Relaxed structures from a DFT study of the gas-phase abstraction HfCl4 + SiH3 → HfCl3 + SiH3Cl

They can include metastable forms and fragments. Learned potentials proposed many of the starting structures.

The reactants' complex (4 Cl, 3 H, 1 Hf and 1 Si atoms, doublet), relaxed in ωB97X-D3(BJ):
9
pbc="F F F"
Hf 0.436 -0.468 -1.262
Cl -1.528 -1.661 -0.847
Cl 0.106 1.823 -1.574
Cl 2.191 -0.989 0.189
Cl 1.155 -1.238 -3.34
Si -0.495 0.532 1.434
H 0.5 1.542 1.863
H -0.525 -0.653 2.322
H -1.84 1.114 1.213
